Relaxed surfaces of DyPd4P2 (P42/mnm)

Miller indices refer to the conventional cell with roughly a = 7.7 Å, c = 3.8 Å. A slab's termination, or an adsorbate's site, needn't be the most stable one. Unless it was free, the lattice is the bulk crystal's, which may come from another functional.

A (001) slab (6 Dy, 12 P and 24 Pd atoms), relaxed in r2SCAN:
42
Lattice="7.6753 0 0 0 7.6753 0 0 0 24.7892" pbc="T T F"
P 5.866 1.81 7.677
P 1.81 5.866 7.677
Pd 2.456 0.508 7.819
Pd 0.508 2.456 7.819
Dy 3.838 3.838 7.8
Pd 7.167 5.219 7.819
Pd 5.219 7.167 7.819
Dy 0 0 9.392
P 2.135 2.135 9.521
P 5.54 5.54 9.521
Pd 4.39 1.398 9.627
Pd 6.277 3.285 9.627
Pd 1.398 4.39 9.627
Pd 3.285 6.277 9.627
P 5.951 1.725 11.441
P 1.725 5.951 11.441
Pd 2.456 0.564 11.452
Pd 0.564 2.456 11.452
Dy 3.838 3.838 11.495
Pd 7.111 5.219 11.452
Pd 5.219 7.111 11.452
Dy 0 0 13.294
Pd 4.402 1.382 13.337
P 2.113 2.113 13.349
Pd 6.294 3.274 13.337
Pd 1.382 4.402 13.337
P 5.562 5.562 13.349
Pd 3.274 6.294 13.337
Pd 2.439 0.552 15.162
Pd 0.552 2.439 15.162
Pd 7.123 5.236 15.162
Pd 5.236 7.123 15.162
P 5.973 1.702 15.268
P 1.702 5.973 15.268
Dy 3.838 3.838 15.397
Dy 0 0 16.989
Pd 4.346 1.381 16.97
Pd 6.294 3.33 16.97
Pd 1.381 4.346 16.97
Pd 3.33 6.294 16.97
P 2.028 2.028 17.112
P 5.647 5.647 17.112

A (211) slab (10 Dy, 20 P and 40 Pd atoms), relaxed in r2SCAN:
70
Lattice="8.5555 0 0 -3.3396 10.2422 0 0 0 27.1575" pbc="T T F"
Pd 2.091 9.599 7.84
P 4.492 1.523 7.93
P 0.241 1.356 8.047
Pd 3.737 7.252 8.248
Pd 2.307 2.372 8.324
Pd -0.194 3.597 8.621
Dy 5.047 4.36 8.621
Pd -0.618 6.348 8.577
P 1.416 7.468 8.556
Pd 2.041 5.203 8.674
Dy -0.664 9.55 8.7
Pd 6.587 1.63 9.031
P 5.902 7.357 8.997
Pd 4.91 9.606 9.023
Pd 4.008 1.603 10.325
P 2.798 3.728 10.327
P 7.02 3.519 10.559
Pd 2.351 9.546 10.589
Pd 6.513 5.923 10.87
Pd 0.539 7.572 10.891
Dy 0.879 1.585 11.031
Pd 0.499 4.811 10.967
Dy 3.521 6.81 11.001
Pd -2.161 8.679 11.153
P 0.005 9.872 11.508
Pd 4.827 3.968 11.63
P 4.319 9.676 11.81
Pd 6.463 1.652 11.931
Pd 2.256 3.815 12.706
P 1.178 6.113 12.833
Pd 3.87 1.589 13.136
P 5.492 5.797 13.113
Pd -0.986 7.029 13.269
Dy -0.732 3.86 13.579
Pd 4.972 8.134 13.575
Dy 1.876 8.981 13.579
Pd -1.219 9.828 13.583
Pd 8.078 0.69 13.888
P 1.601 1.923 14.045
Pd 3.222 6.131 14.022
P 5.915 1.607 14.325
Pd 4.836 3.904 14.451
Pd 0.629 6.067 15.227
P -0.566 8.285 15.348
Pd 2.265 3.751 15.527
P 3.748 8.09 15.649
Pd -2.642 9.282 16.004
Dy 6.213 6.134 16.126
Dy 3.571 0.909 16.157
Pd 6.593 2.908 16.191
Pd 6.553 0.148 16.266
Pd 0.579 1.796 16.288
P 0.073 4.2 16.598
Pd 1.401 8.416 16.568
P 4.294 3.991 16.831
Pd 3.085 6.116 16.833
Pd 0.505 6.09 18.127
Pd -1.157 8.356 18.135
P 1.19 0.362 18.161
Pd 5.051 2.517 18.484
Dy 2.045 3.359 18.537
Pd -1.269 4.122 18.536
Dy 4.417 8.411 18.457
P 5.677 0.251 18.602
Pd 7.71 1.371 18.58
Pd 4.785 5.347 18.833
Pd 3.355 0.467 18.91
P -1.705 6.363 19.111
P 2.6 6.197 19.227
Pd 1.661 8.362 19.317

A (111) slab (16 Dy, 32 P and 64 Pd atoms), relaxed in r2SCAN:
112
Lattice="8.5555 0 0 -3.3396 16.782 0 0 0 27.7466" pbc="T T F"
Dy 8.464 0.11 7.974
Pd 5.495 0.684 8.164
Pd 5.585 11.206 8.208
Pd 3.829 9.168 8.32
Pd 7.088 2.798 8.395
Pd 2.714 1.759 8.452
Pd 1.237 10.372 8.505
Pd 4.023 13.616 8.474
Pd 5.414 5.103 8.635
P 4.756 2.858 8.682
P 3.295 11.421 8.825
P 2.854 15.5 9.105
P 0.692 2.599 9.167
P 4.451 7.127 9.242
P -0.888 11.005 9.184
P -1.547 15.315 9.186
Dy 2.644 4.743 9.421
Dy 1.054 13.235 9.384
P 0.168 6.85 9.51
Pd -1.955 13.131 9.867
Pd 0.488 16.166 9.877
Pd -0.391 4.702 9.996
Pd 2.19 7.793 9.972
Pd 6.512 6.935 10.435
Pd -0.295 9.024 10.397
Pd 1.337 0.618 10.526
Pd 4.874 15.311 10.487
Dy 5.271 9.778 10.696
Dy 6.79 1.363 10.849
Pd 3.877 2.093 10.97
Pd 3.938 12.578 11.043
Pd 2.249 10.492 11.105
Pd 5.604 4.15 11.265
Pd -0.407 11.592 11.509
Pd 2.324 14.965 11.499
Pd 1.238 3.177 11.559
Pd 3.97 6.5 11.566
P 1.684 12.693 12.145
P 3.343 4.231 12.189
P 4.461 0.146 12.29
P 2.843 8.535 12.292
P 5.977 12.368 12.272
Dy -0.783 14.698 12.277
P 7.641 3.929 12.373
Dy 0.949 6.222 12.397
P -1.433 8.219 12.456
P -3.097 16.58 12.51
Pd 2.297 0.953 13.14
Pd 6.458 6.01 13.136
Pd 0.65 9.328 13.054
Pd 4.748 14.344 13.12
Pd 4.868 8.309 13.531
Pd -1.947 10.351 13.522
Pd -0.295 1.96 13.589
Pd 3.228 16.664 13.562
Dy 3.626 11.218 13.82
Dy 5.136 2.654 13.926
Pd 2.153 3.521 14.225
Pd 3.894 5.563 14.216
Pd 0.502 11.912 14.158
Pd 2.194 13.99 14.185
Pd 2.304 7.862 14.611
Pd -2.09 12.92 14.606
Pd 0.674 16.31 14.626
Pd -0.444 4.544 14.692
P -0.036 14.074 15.236
P 1.64 5.653 15.29
Dy -0.742 7.65 15.35
P 1.121 9.943 15.374
P 2.785 1.504 15.475
P 5.919 5.337 15.454
P 4.301 13.726 15.456
Dy -2.35 15.956 15.469
P 7.078 1.179 15.602
P 5.419 9.641 15.558
Pd 0.613 2.28 16.237
Pd 4.792 7.372 16.18
Pd -1.032 10.695 16.187
Pd 3.099 15.689 16.248
Pd 3.158 9.722 16.482
Pd 6.513 3.38 16.642
Pd 4.824 1.294 16.704
Pd 4.885 11.779 16.777
Dy 1.972 12.509 16.897
Dy 3.491 4.094 17.051
Pd -1.13 13.254 17.221
Pd 0.501 4.848 17.35
Pd 2.25 6.937 17.312
Pd 0.549 15.343 17.259
Pd 6.572 6.079 17.775
Pd 0.597 9.17 17.751
Pd 2.161 0.741 17.879
Pd 4.934 14.488 17.87
P 0.038 7.022 18.236
Dy 6.118 9.129 18.325
Dy 7.708 0.637 18.362
P 4.311 6.745 18.505
P 1.094 2.867 18.563
P -0.485 11.273 18.58
P 2.569 15.154 18.642
P -1.586 15.339 18.56
P 5.467 2.451 18.921
Pd 3.348 8.769 19.111
P 4.006 11.014 19.064
Pd 7.525 3.5 19.242
Pd 4.739 0.256 19.272
Pd 6.049 12.113 19.294
Pd 4.933 4.704 19.427
Pd 1.674 11.074 19.351
Pd 3.177 2.666 19.539
Pd 3.267 13.188 19.583
Dy 0.298 13.762 19.772

A (111) slab (8 Dy, 16 P and 32 Pd atoms), relaxed in r2SCAN with the first 21 atoms held:
56
Lattice="8.5555 0 0 1.6698 8.391 0 0 0 27.4178" pbc="T T F"
Pd 5.652 1.872 11.54
Pd 2.939 5.178 11.54
P 4.984 4.09 12.16
Dy 2.608 2.14 12.322
P 9.261 4.458 12.322
P 6.18 8.213 12.322
P 0.232 0.191 12.485
Pd 8.119 2.408 13.105
Pd 3.946 7.493 13.105
Pd 6.554 0.097 13.544
Pd 1.375 6.409 13.544
Dy 6.886 5.65 13.873
Pd 5.547 2.813 14.202
Pd 3.841 4.892 14.202
Pd 3.983 0.502 14.642
Pd 1.27 3.808 14.642
P 3.314 2.719 15.261
Dy 0.938 0.77 15.424
P 7.591 3.088 15.424
P 4.51 6.843 15.424
P 8.788 7.211 15.587
P 6.543 5.37 7.863
Dy 10.14 8.321 8.013
Pd 8.884 5.578 8.191
Pd 7.204 7.624 8.191
Pd 7.172 3.265 8.568
Pd 4.602 6.396 8.568
P 6.134 1.237 9.165
P 2.411 5.775 9.165
P 1.84 1.51 9.284
Dy 4.408 3.617 9.373
Pd 3.872 0.571 9.923
Pd 1.315 3.686 9.923
Pd 8.184 1.45 10.446
Pd 3.019 7.744 10.446
Dy 8.438 6.925 10.762
Pd 7.24 4.194 11.166
Pd 5.526 6.282 11.166
Pd 6.456 1.075 16.201
Pd 2.315 6.122 16.201
Pd 8.237 5.024 16.642
Pd 6.535 7.098 16.642
Dy 5.197 4.264 17.024
Pd 3.91 1.457 17.322
Pd 2.192 3.551 17.322
Pd 8.26 2.356 17.78
Pd 3.923 7.642 17.78
P 1.716 1.408 18.302
Dy 9.472 7.773 18.368
P 5.971 1.697 18.526
P 2.83 5.525 18.526
P 7.204 5.912 18.814
Pd 9.256 4.908 19.242
Pd 6.62 8.12 19.242
Pd 6.651 3.713 19.468
Pd 4.94 5.798 19.468

A (221) slab (10 Dy, 20 P and 40 Pd atoms), relaxed in r2SCAN with the first 21 atoms held:
70
Lattice="10.7729 0 0 5.3044 9.3765 0 0 0 26.1303" pbc="T T F"
Pd 9.047 3.72 11.444
Pd 7.692 6.043 11.444
P 6.61 3.855 11.847
Dy 10.773 6.283 12.079
P 14.936 8.711 12.31
Pd 13.854 6.523 12.713
Pd 12.499 8.846 12.713
Pd 4.489 0.143 13.171
Dy 1.408 0.821 13.181
Pd 9.1 1.5 13.191
P 10.67 3.411 13.181
Pd 2.334 3.837 13.171
Pd 5.786 7.182 13.191
P 8.223 7.607 13.181
Pd 6.395 2.173 13.648
Pd 5.04 4.496 13.648
P 3.958 2.308 14.052
Dy 8.121 4.736 14.283
P 12.284 7.164 14.515
Pd 11.201 4.976 14.918
Pd 9.847 7.299 14.918
Dy 0.011 0.006 7.975
P 4.047 2.36 8.006
Pd 3.071 0.225 8.509
Pd 1.707 2.562 8.509
P 8.22 1.158 8.62
P 5.055 6.585 8.62
Pd 5.787 0.942 8.733
Pd 9.636 3.084 8.74
Pd 3.67 4.573 8.733
Pd 7.429 6.869 8.74
Dy 6.703 3.909 8.944
P 9.248 5.393 9.333
Pd 11.617 5.192 9.355
Pd 10.239 7.554 9.355
Dy 13.354 7.788 9.809
P 1.494 0.871 10.158
Pd 9.838 1.012 10.556
Pd 5.725 8.065 10.556
Pd 7.155 1.684 10.945
P 13.363 4.95 10.932
Pd 4.989 5.398 10.945
P 10.888 9.194 10.932
Dy 4.061 2.368 11.001
Pd 11.695 3.037 11.062
Pd 8.402 8.684 11.062
Pd 10.563 2.279 15.289
Pd 13.932 5.659 15.345
Pd 7.185 8.071 15.289
Pd 11.785 9.34 15.345
P 8.005 1.867 15.421
P 5.566 6.049 15.421
Dy 14.903 8.692 15.4
Pd 3.778 0.636 15.889
Pd 2.414 2.975 15.889
P 1.474 0.86 16.402
Dy 5.449 3.178 16.545
P 9.654 5.631 16.933
Pd 8.67 3.472 16.992
Pd 7.29 5.836 16.992
Dy 12.226 7.13 17.434
P 5.492 0.304 17.547
P 2.969 4.63 17.547
Pd 7.85 0.699 17.574
Pd 11.394 4.177 17.606
Pd 4.474 6.489 17.574
Pd 9.246 7.86 17.606
Pd 10.483 1.414 17.819
Pd 6.392 8.428 17.819
P 14.859 8.666 18.429

A (201) slab (8 Dy, 16 P and 32 Pd atoms), relaxed in r2SCAN:
56
Lattice="7.6753 0 0 0 10.7729 0 0 0 25.5526" pbc="T T F"
Pd 4.36 4.396 7.881
Pd 5.201 7.105 8
P 5.453 9.424 7.98
P 2.192 3.856 8.186
Dy 4.014 1.197 8.276
Pd 3.192 8.987 8.513
Pd 2.551 6.314 8.638
Pd 7.058 0.117 8.951
Pd 6.307 2.898 9.039
P 6.169 5.255 9.067
Pd 1.39 2.044 9.392
Dy 7.626 7.896 9.436
P 1.653 10.477 9.356
Pd 0.681 4.753 9.739
Pd 5.165 9.716 10.459
P 5.587 1.306 10.595
Pd 4.281 7.091 10.632
Dy 3.801 3.917 10.762
P 2.022 6.427 10.924
Pd 2.353 9.01 11.147
Pd 3.173 0.929 11.179
Pd 6.31 5.551 11.466
Pd 7.262 2.855 11.658
P 5.945 8.04 12.019
Dy 0.036 10.654 12.031
P 1.774 2.375 12.389
Pd 0.515 7.478 12.455
Pd 1.397 4.777 12.574
Pd 5.234 1.607 12.979
Pd 4.353 9.68 13.098
P 5.612 4.009 13.163
Dy 3.874 6.503 13.522
P 2.107 9.118 13.534
Pd 3.424 3.529 13.895
Pd 2.472 0.834 14.087
Pd 7.011 5.456 14.373
Pd 6.191 8.147 14.406
P 5.86 10.73 14.629
Dy 7.639 2.468 14.791
Pd 0.443 10.066 14.92
P 1.749 5.079 14.957
Pd 1.327 7.442 15.094
Pd 4.519 1.631 15.813
Dy 3.789 9.262 16.117
Pd 5.228 4.341 16.16
P 5.491 6.68 16.197
P 2.331 1.13 16.486
Pd 2.469 3.487 16.514
Pd 3.221 6.268 16.602
Pd 6.388 0.07 16.915
Pd 7.03 8.17 17.04
Dy 0.176 5.188 17.277
P 6.03 2.529 17.367
P 1.615 7.733 17.573
Pd 1.363 10.052 17.552
Pd 0.522 1.988 17.672

A (310) slab (10 Dy, 20 P and 40 Pd atoms), relaxed in r2SCAN:
70
Lattice="3.7797 0 0 0 24.2716 0 0 0 27.2807" pbc="T T F"
P 1.89 15.115 7.937
Pd 1.89 22.049 8.166
Pd 0 13.795 8.285
Pd 0 7.692 8.621
P 0 11.294 8.551
Pd 1.89 9.712 8.705
P 0 23.237 8.788
Pd 1.89 0.393 8.948
Dy 0 16.985 8.899
Pd 0 2.486 9.044
Pd 0 20.304 9
Dy 1.89 4.697 9.103
P 1.89 19.068 9.593
Pd 1.89 12.205 9.665
P 1.89 7.552 9.903
Pd 1.89 14.887 10.308
Pd 0 6.124 10.836
Pd 0 0.004 10.963
P 0 3.706 11.009
Dy 0 9.86 11.099
Dy 1.89 21.776 11.053
Pd 1.89 2.11 11.212
Pd 0 13.248 11.445
Pd 1.89 17.386 11.367
P 0 15.743 11.559
Pd 0 19.496 11.572
P 1.89 11.915 12.199
Pd 1.89 4.582 12.311
Pd 1.89 7.597 12.302
P 1.89 0.127 12.571
Pd 0 23.054 13.402
Pd 0 17.112 13.457
Dy 0 2.427 13.64
Pd 1.89 9.94 13.64
Dy 1.89 14.563 13.64
Pd 1.89 19.186 13.641
P 0 20.714 13.57
P 0 8.412 13.71
Pd 0 12.014 13.824
Pd 0 6.072 13.879
P 1.89 4.727 14.71
Pd 1.89 0.273 14.969
Pd 1.89 21.529 14.979
P 1.89 17.21 15.082
Pd 0 9.63 15.708
P 0 13.383 15.722
Pd 0 15.878 15.835
Pd 1.89 11.74 15.914
Pd 1.89 2.744 16.069
Dy 1.89 7.35 16.227
Dy 0 19.266 16.182
P 0 1.148 16.271
Pd 0 4.85 16.318
Pd 0 23.002 16.445
Pd 1.89 14.239 16.972
P 1.89 21.574 17.377
Pd 1.89 16.92 17.616
P 1.89 10.058 17.688
Dy 1.89 0.158 18.177
Pd 0 2.368 18.236
Pd 1.89 4.461 18.333
Pd 0 8.822 18.281
Dy 0 12.141 18.382
P 0 5.888 18.492
Pd 1.89 19.414 18.576
P 0 17.832 18.73
Pd 0 21.434 18.66
Pd 0 15.331 18.996
Pd 1.89 7.077 19.115
P 1.89 14.011 19.344

A (100) slab (8 Dy, 16 P and 32 Pd atoms), relaxed in r2SCAN:
56
Lattice="7.5594 0 0 0 7.6753 0 0 0 30.6907" pbc="T T F"
Dy 1.89 3.642 8.225
Pd 0.056 6.356 8.495
Pd 3.724 6.356 8.495
Pd 1.89 0.618 8.912
Pd 5.67 0.506 8.961
P 3.802 1.95 9.274
P 7.537 1.95 9.274
P 5.67 5.751 9.591
P 1.89 5.923 9.793
Pd 3.952 4.196 10.133
Pd 7.387 4.196 10.133
Pd 5.67 2.205 11.014
Pd 1.89 2.344 10.984
Dy 0.021 7.61 11.458
Dy 3.759 7.61 11.458
Pd 1.89 5.096 12.018
Pd 5.67 5.303 11.991
Pd 3.846 3.239 12.862
Pd 7.493 3.239 12.862
P 1.89 1.683 13.273
P 5.67 1.685 13.298
P 3.785 5.524 13.607
P 7.554 5.524 13.607
Pd 1.89 7.046 13.93
Pd 5.67 7.089 13.977
Pd 0.007 1.344 14.792
Pd 3.772 1.344 14.792
Dy 1.89 3.843 15.275
Dy 5.67 3.832 15.416
Pd 3.787 6.331 15.899
Pd 7.552 6.331 15.899
Pd 1.89 0.586 16.714
Pd 5.67 0.629 16.761
P 0.006 2.151 17.084
P 3.774 2.151 17.084
P 1.89 5.991 17.393
P 5.67 5.993 17.417
Pd 0.067 4.437 17.829
Pd 3.713 4.437 17.829
Pd 1.89 2.372 18.7
Pd 5.67 2.58 18.672
Dy 3.8 0.065 19.233
Dy 7.539 0.065 19.233
Pd 5.67 5.331 19.707
Pd 1.89 5.47 19.677
Pd 0.173 3.479 20.557
Pd 3.607 3.479 20.557
P 5.67 1.752 20.898
P 1.89 1.925 21.1
P 0.022 5.726 21.416
P 3.757 5.726 21.416
Pd 1.89 7.17 21.73
Pd 5.67 7.058 21.779
Pd 3.835 1.319 22.196
Pd 7.504 1.319 22.196
Dy 5.67 4.033 22.466

A (301) slab (10 Dy, 20 P and 40 Pd atoms), relaxed in r2SCAN:
70
Lattice="7.6753 0 0 0 13.6925 0 0 0 25.9335" pbc="T T F"
P 5.975 11.119 8.082
Dy 7.461 13.465 8.07
P 5.536 4.197 8.191
Pd 5.291 1.939 8.495
Pd 6.373 8.873 8.459
Pd 3.246 3.983 8.691
Pd 0.704 10.784 8.747
Pd 7.096 5.965 8.766
Pd 4.47 12.878 8.779
P 1.712 5.666 9.225
Pd 2.57 1.245 9.279
Pd 1.162 8.018 9.326
P 2.201 12.551 9.287
Dy 3.831 9.976 9.776
Dy 0.039 3.134 9.87
P 5.479 7.435 9.995
P 5.936 0.589 10.262
Pd 5.227 5.029 10.426
Pd 6.325 11.845 10.435
Pd 3.249 6.974 10.625
Pd 0.603 0.213 10.85
Pd 4.329 2.478 11.107
Pd 7.204 9.305 11.1
Pd 2.346 4.438 11.227
Pd 1.446 11.3 11.306
P 1.825 8.815 11.481
P 2.078 1.941 11.593
Dy 7.662 6.337 11.782
Dy 3.81 13.156 11.833
P 5.955 3.741 12.35
Pd 5.183 8.067 12.332
P 5.548 10.536 12.329
Pd 6.301 1.317 12.554
Pd 0.544 3.351 12.916
Pd 3.286 10.148 12.895
Pd 4.382 5.453 13.017
Pd 7.123 12.348 13.039
Pd 2.464 7.487 13.379
Pd 1.346 0.737 13.602
P 2.117 5.063 13.584
P 1.71 11.96 13.605
Dy 7.648 9.34 14.101
Dy 3.824 2.467 14.152
P 5.916 6.863 14.34
P 5.662 13.682 14.453
Pd 5.284 11.197 14.628
Pd 6.183 4.366 14.707
Pd 0.492 6.326 14.826
Pd 3.367 13.191 14.834
Pd 4.441 8.591 15.084
Pd 7.086 1.83 15.308
Pd 1.389 3.775 15.508
Pd 2.488 10.652 15.499
P 2.098 8.215 15.672
P 1.641 1.369 15.939
Dy 3.877 5.67 16.063
Dy 7.668 12.52 16.158
Pd 5 0.786 16.608
P 6.038 9.946 16.647
P 5.55 3.138 16.708
Pd 6.408 7.559 16.655
Pd 3.258 2.839 17.168
Pd 7.084 4.821 17.242
Pd 0.632 9.618 17.155
Pd 4.541 11.712 17.187
Pd 1.454 6.865 17.439
Pd 2.536 13.624 17.474
P 1.698 4.607 17.742
Dy 3.623 9.032 17.864
P 2.137 11.378 17.852

A (110) slab (4 Dy, 8 P and 16 Pd atoms), relaxed in r2SCAN with the first 11 atoms held:
28
Lattice="3.7797 0 0 0 10.8546 0 0 0 24.8498" pbc="T T F"
Pd 0 3.289 10.408
Pd 0 7.566 10.408
Dy 0 0 11.753
P 1.89 2.429 11.753
Dy 1.89 5.427 11.753
P 1.89 8.426 11.753
Pd 0 3.289 13.097
Pd 0 7.566 13.097
Pd 1.89 1.345 13.891
Pd 1.89 9.51 13.891
P 0 5.427 14.181
Pd 0 2.081 7.788
Pd 0 8.774 7.788
Pd 1.89 4.067 8.604
Pd 1.89 6.788 8.604
P 0 0 8.73
P 0 5.427 8.986
Pd 1.89 1.332 9.608
Pd 1.89 9.522 9.608
P 0 0 14.773
Pd 1.89 4.054 14.98
Pd 1.89 6.801 14.98
Pd 0 2.196 16.121
Pd 0 8.659 16.121
Dy 1.89 0 16.795
Dy 0 5.427 17.037
P 1.89 3.149 17.226
P 1.89 7.706 17.226
